Relaxed structures from a DFT study of CH3C(C)CH3 adsorbed on Ir(111)

They can include metastable forms and reference structures, such as a clean host or a free molecule. Learned potentials proposed many of the starting structures, and made any amorphous part.

A slab (C4H6Ir96), relaxed in rev-vdW-DF2 with the first 64 atoms held:
106
Lattice="10.9144 0 0 -5.4572 9.4522 0 0 0 30" pbc="T T F"
Ir 1.364 0.788 6
Ir 4.093 0.788 6
Ir 6.822 0.788 6
Ir 9.55 0.788 6
Ir 0 3.151 6
Ir 2.729 3.151 6
Ir 5.457 3.151 6
Ir 8.186 3.151 6
Ir -1.364 5.514 6
Ir 1.364 5.514 6
Ir 4.093 5.514 6
Ir 6.822 5.514 6
Ir -2.729 7.877 6
Ir 0 7.877 6
Ir 2.729 7.877 6
Ir 5.457 7.877 6
Ir 0 0 8.228
Ir 2.729 0 8.228
Ir 5.457 0 8.228
Ir 8.186 0 8.228
Ir -1.364 2.363 8.228
Ir 1.364 2.363 8.228
Ir 4.093 2.363 8.228
Ir 6.822 2.363 8.228
Ir -2.729 4.726 8.228
Ir 0 4.726 8.228
Ir 2.729 4.726 8.228
Ir 5.457 4.726 8.228
Ir -4.093 7.089 8.228
Ir -1.364 7.089 8.228
Ir 1.364 7.089 8.228
Ir 4.093 7.089 8.228
Ir 0 1.575 10.456
Ir 2.729 1.575 10.456
Ir 5.457 1.575 10.456
Ir 8.186 1.575 10.456
Ir -1.364 3.938 10.456
Ir 1.364 3.938 10.456
Ir 4.093 3.938 10.456
Ir 6.822 3.938 10.456
Ir -2.729 6.301 10.456
Ir 0 6.301 10.456
Ir 2.729 6.301 10.456
Ir 5.457 6.301 10.456
Ir -4.093 8.665 10.456
Ir -1.364 8.665 10.456
Ir 1.364 8.665 10.456
Ir 4.093 8.665 10.456
Ir 1.364 0.788 12.684
Ir 4.093 0.788 12.684
Ir 6.822 0.788 12.684
Ir 9.55 0.788 12.684
Ir 0 3.151 12.684
Ir 2.729 3.151 12.684
Ir 5.457 3.151 12.684
Ir 8.186 3.151 12.684
Ir -1.364 5.514 12.684
Ir 1.364 5.514 12.684
Ir 4.093 5.514 12.684
Ir 6.822 5.514 12.684
Ir -2.729 7.877 12.684
Ir 0 7.877 12.684
Ir 2.729 7.877 12.684
Ir 5.457 7.877 12.684
Ir -1.364 2.363 14.903
Ir 1.368 2.367 14.895
Ir 4.098 2.363 14.909
Ir 6.827 2.36 14.895
Ir -2.719 4.726 14.896
Ir 0.017 4.73 14.904
Ir 2.729 4.731 14.896
Ir 5.461 4.725 14.895
Ir -4.091 7.086 14.907
Ir -1.346 7.089 14.903
Ir 1.367 7.084 14.889
Ir 4.082 7.083 14.903
Ir -2.72 9.447 14.897
Ir 0.014 9.443 14.916
Ir 2.722 9.44 14.921
Ir 5.454 9.447 14.894
Ir 0.012 1.569 17.081
Ir 2.738 1.568 17.082
Ir 5.468 1.591 17.082
Ir 8.202 1.589 17.083
Ir -1.352 3.94 17.086
Ir 1.38 3.889 17.076
Ir 4.107 3.936 17.09
Ir 6.837 3.936 17.08
Ir -2.717 6.291 17.082
Ir 5.472 6.292 17.086
Ir -4.083 8.662 17.081
Ir -1.391 8.68 17.073
Ir 4.141 8.677 17.073
Ir -0.032 6.268 17.173
Ir 2.793 6.259 17.176
Ir 1.371 8.718 17.183
C 1.387 7.013 18.389
C 1.387 8.035 19.384
H -0.783 8.097 19.594
H 3.559 8.116 19.573
C 2.65 8.371 20.141
C 0.129 8.365 20.151
H 0.095 9.438 20.393
H 2.676 9.442 20.391
H 0.126 7.803 21.102
H 2.667 7.802 21.087

A slab (C4H6Ir96), relaxed in rev-vdW-DF2 with the first 64 atoms held:
106
Lattice="10.9144 0 0 -5.4572 9.4522 0 0 0 30" pbc="T T F"
Ir 1.364 0.788 6
Ir 4.093 0.788 6
Ir 6.822 0.788 6
Ir 9.55 0.788 6
Ir 0 3.151 6
Ir 2.729 3.151 6
Ir 5.457 3.151 6
Ir 8.186 3.151 6
Ir -1.364 5.514 6
Ir 1.364 5.514 6
Ir 4.093 5.514 6
Ir 6.822 5.514 6
Ir -2.729 7.877 6
Ir 0 7.877 6
Ir 2.729 7.877 6
Ir 5.457 7.877 6
Ir 0 0 8.228
Ir 2.729 0 8.228
Ir 5.457 0 8.228
Ir 8.186 0 8.228
Ir -1.364 2.363 8.228
Ir 1.364 2.363 8.228
Ir 4.093 2.363 8.228
Ir 6.822 2.363 8.228
Ir -2.729 4.726 8.228
Ir 0 4.726 8.228
Ir 2.729 4.726 8.228
Ir 5.457 4.726 8.228
Ir -4.093 7.089 8.228
Ir -1.364 7.089 8.228
Ir 1.364 7.089 8.228
Ir 4.093 7.089 8.228
Ir 0 1.575 10.456
Ir 2.729 1.575 10.456
Ir 5.457 1.575 10.456
Ir 8.186 1.575 10.456
Ir -1.364 3.938 10.456
Ir 1.364 3.938 10.456
Ir 4.093 3.938 10.456
Ir 6.822 3.938 10.456
Ir -2.729 6.301 10.456
Ir 0 6.301 10.456
Ir 2.729 6.301 10.456
Ir 5.457 6.301 10.456
Ir -4.093 8.665 10.456
Ir -1.364 8.665 10.456
Ir 1.364 8.665 10.456
Ir 4.093 8.665 10.456
Ir 1.364 0.788 12.684
Ir 4.093 0.788 12.684
Ir 6.822 0.788 12.684
Ir 9.55 0.788 12.684
Ir 0 3.151 12.684
Ir 2.729 3.151 12.684
Ir 5.457 3.151 12.684
Ir 8.186 3.151 12.684
Ir -1.364 5.514 12.684
Ir 1.364 5.514 12.684
Ir 4.093 5.514 12.684
Ir 6.822 5.514 12.684
Ir -2.729 7.877 12.684
Ir 0 7.877 12.684
Ir 2.729 7.877 12.684
Ir 5.457 7.877 12.684
Ir 5.458 -0.001 14.899
Ir 1.367 2.362 14.894
Ir 4.102 2.367 14.902
Ir 6.825 2.364 14.888
Ir 9.548 2.362 14.901
Ir -2.729 4.726 14.904
Ir 0 4.729 14.901
Ir 2.738 4.73 14.898
Ir 5.476 4.726 14.909
Ir -4.084 7.073 14.909
Ir -1.363 7.086 14.888
Ir 1.366 7.091 14.904
Ir 4.107 7.081 14.924
Ir -2.727 9.443 14.902
Ir 2.728 9.45 14.904
Ir 5.459 9.442 14.898
Ir 0.01 1.568 17.079
Ir 2.743 1.567 17.081
Ir 5.471 1.584 17.077
Ir 8.181 1.583 17.081
Ir -1.308 3.906 17.087
Ir 1.376 3.934 17.079
Ir 4.063 3.917 17.077
Ir -0.009 6.302 17.081
Ir 2.716 6.301 17.081
Ir -1.365 8.649 17.077
Ir -4.09 8.702 17.077
Ir 1.361 8.667 17.082
Ir 4.088 8.676 17.081
Ir 6.849 3.905 17.185
Ir -2.687 6.294 17.186
Ir 5.389 6.341 17.22
C 6.884 5.476 18.433
C 5.986 5.991 19.408
H 4.843 4.145 19.603
H -3.911 7.909 19.605
C 5.06 5.067 20.164
C 6.315 7.256 20.164
H 4.113 5.576 20.395
H 5.398 7.818 20.393
H 5.534 4.781 21.121
H 6.798 6.991 21.122

A slab (C4H6Ir96), relaxed in rev-vdW-DF2 with the first 64 atoms held:
106
Lattice="10.9144 0 0 -5.4572 9.4522 0 0 0 30" pbc="T T F"
Ir 1.364 0.788 6
Ir 4.093 0.788 6
Ir 6.822 0.788 6
Ir 9.55 0.788 6
Ir 0 3.151 6
Ir 2.729 3.151 6
Ir 5.457 3.151 6
Ir 8.186 3.151 6
Ir -1.364 5.514 6
Ir 1.364 5.514 6
Ir 4.093 5.514 6
Ir 6.822 5.514 6
Ir -2.729 7.877 6
Ir 0 7.877 6
Ir 2.729 7.877 6
Ir 5.457 7.877 6
Ir 0 0 8.228
Ir 2.729 0 8.228
Ir 5.457 0 8.228
Ir 8.186 0 8.228
Ir -1.364 2.363 8.228
Ir 1.364 2.363 8.228
Ir 4.093 2.363 8.228
Ir 6.822 2.363 8.228
Ir -2.729 4.726 8.228
Ir 0 4.726 8.228
Ir 2.729 4.726 8.228
Ir 5.457 4.726 8.228
Ir -4.093 7.089 8.228
Ir -1.364 7.089 8.228
Ir 1.364 7.089 8.228
Ir 4.093 7.089 8.228
Ir 0 1.575 10.456
Ir 2.729 1.575 10.456
Ir 5.457 1.575 10.456
Ir 8.186 1.575 10.456
Ir -1.364 3.938 10.456
Ir 1.364 3.938 10.456
Ir 4.093 3.938 10.456
Ir 6.822 3.938 10.456
Ir -2.729 6.301 10.456
Ir 0 6.301 10.456
Ir 2.729 6.301 10.456
Ir 5.457 6.301 10.456
Ir -4.093 8.665 10.456
Ir -1.364 8.665 10.456
Ir 1.364 8.665 10.456
Ir 4.093 8.665 10.456
Ir 1.364 0.788 12.684
Ir 4.093 0.788 12.684
Ir 6.822 0.788 12.684
Ir 9.55 0.788 12.684
Ir 0 3.151 12.684
Ir 2.729 3.151 12.684
Ir 5.457 3.151 12.684
Ir 8.186 3.151 12.684
Ir -1.364 5.514 12.684
Ir 1.364 5.514 12.684
Ir 4.093 5.514 12.684
Ir 6.822 5.514 12.684
Ir -2.729 7.877 12.684
Ir 0 7.877 12.684
Ir 2.729 7.877 12.684
Ir 5.457 7.877 12.684
Ir 0.017 0.004 14.904
Ir 2.729 0.004 14.896
Ir 8.195 0 14.896
Ir -1.346 2.363 14.903
Ir 1.367 2.358 14.889
Ir 4.082 2.357 14.903
Ir 6.823 2.36 14.907
Ir -2.72 4.721 14.897
Ir 0.014 4.717 14.916
Ir 2.722 4.714 14.921
Ir 5.454 4.721 14.894
Ir -4.089 7.093 14.895
Ir -1.359 7.089 14.909
Ir 1.37 7.086 14.895
Ir 4.094 7.089 14.903
Ir 0.004 9.451 14.895
Ir 5.472 1.566 17.086
Ir 8.198 1.565 17.082
Ir 6.831 3.936 17.081
Ir -1.391 3.954 17.073
Ir 4.141 3.951 17.073
Ir -2.72 6.294 17.082
Ir 0.011 6.317 17.082
Ir 2.745 6.315 17.083
Ir 5.469 6.295 17.081
Ir -4.078 8.615 17.076
Ir -1.351 8.662 17.09
Ir 1.38 8.662 17.08
Ir 4.105 8.665 17.086
Ir -0.033 1.542 17.173
Ir 2.793 1.533 17.176
Ir 1.371 3.991 17.182
C 1.386 2.288 18.389
C 1.386 3.308 19.386
H -0.784 3.37 19.593
H 3.557 3.379 19.577
C 2.649 3.641 20.143
C 0.127 3.638 20.151
H 0.094 4.71 20.394
H 2.679 4.713 20.39
H 0.124 3.075 21.102
H 2.662 3.075 21.092
